Relaxed structures: P-3m1 MgBr2(0001) on R-3m NaErS2(0001)

2 cells of MgBr2(0001) on 2 of NaErS2(0001), with [11-20] along [11-20]; the film is strained by +2.4% and +2.4% in the plane and −1.4% along its normal. The learned potential PET-MAD placed the film on the substrate, for up to three pairs of terminations. DFT then relaxed up to 6 Å on each side of the interface, with the rest of the substrate held and the rest of the film rigid, and the same atoms of each slab alone.

The interface (12 Br, 6 Er, 6 Mg, 6 Na and 12 S atoms), relaxed in r2SCAN+rVV10:
42
Lattice="-1.957 3.3896 0 -5.871 -3.3896 0 0 0 50.4" pbc="T T F"
Na -3.941 -0.016 6.915
S -5.868 -1.126 8.334
S -1.965 -1.135 8.279
Er -1.941 1.137 9.813
Er -3.935 -2.272 9.867
S -3.896 0.013 11.367
S -0.02 -0.011 11.371
Na -5.871 -1.13 13.15
Na -1.957 -1.13 13.15
S -3.914 -2.26 14.926
S -1.957 1.13 14.926
Er -3.914 0 16.423
Er 0 0 16.423
S -5.871 -1.13 17.92
S -1.957 -1.13 17.92
Na -3.914 -2.26 19.696
Na -1.957 1.13 19.696
S -7.81 0.009 21.49
S -3.922 -0.006 21.497
Er -5.887 -1.141 23.008
Er -3.888 2.273 22.978
S -5.87 1.129 24.51
S -1.947 1.134 24.48
Na -3.887 0.014 25.868
Br -5.825 -1.113 28.161
Br -3.864 2.278 28.157
Mg -5.835 1.14 29.632
Mg -1.895 1.155 29.642
Br -7.785 0.014 31.112
Br -3.858 0.022 31.101
Br -5.811 -1.114 34.355
Br -3.854 2.276 34.355
Mg -5.81 1.147 35.821
Mg -1.896 1.147 35.821
Br -7.767 0.017 37.286
Br -3.853 0.017 37.286
Br -5.817 -1.121 40.536
Br -3.86 2.269 40.536
Mg -5.819 1.14 42.001
Mg -1.905 1.14 42.001
Br -7.773 0.011 43.475
Br -3.859 0.011 43.475

The strained slab of P-3m1 MgBr2(0001) alone (12 Br and 6 Mg atoms), relaxed in r2SCAN+rVV10:
18
Lattice="-1.957 3.3896 0 -5.871 -3.3896 0 0 0 28.8" pbc="T T F"
Br -5.809 -1.119 6.752
Br -3.852 2.271 6.752
Mg -5.81 1.142 8.225
Mg -1.896 1.142 8.225
Br -7.766 0.011 9.688
Br -3.852 0.011 9.688
Br -5.807 -1.118 12.929
Br -3.85 2.272 12.929
Mg -5.806 1.143 14.394
Mg -1.892 1.143 14.394
Br -7.762 0.013 15.86
Br -3.848 0.013 15.86
Br -5.813 -1.124 19.11
Br -3.856 2.265 19.11
Mg -5.815 1.137 20.574
Mg -1.901 1.137 20.574
Br -7.769 0.007 22.048
Br -3.855 0.007 22.048
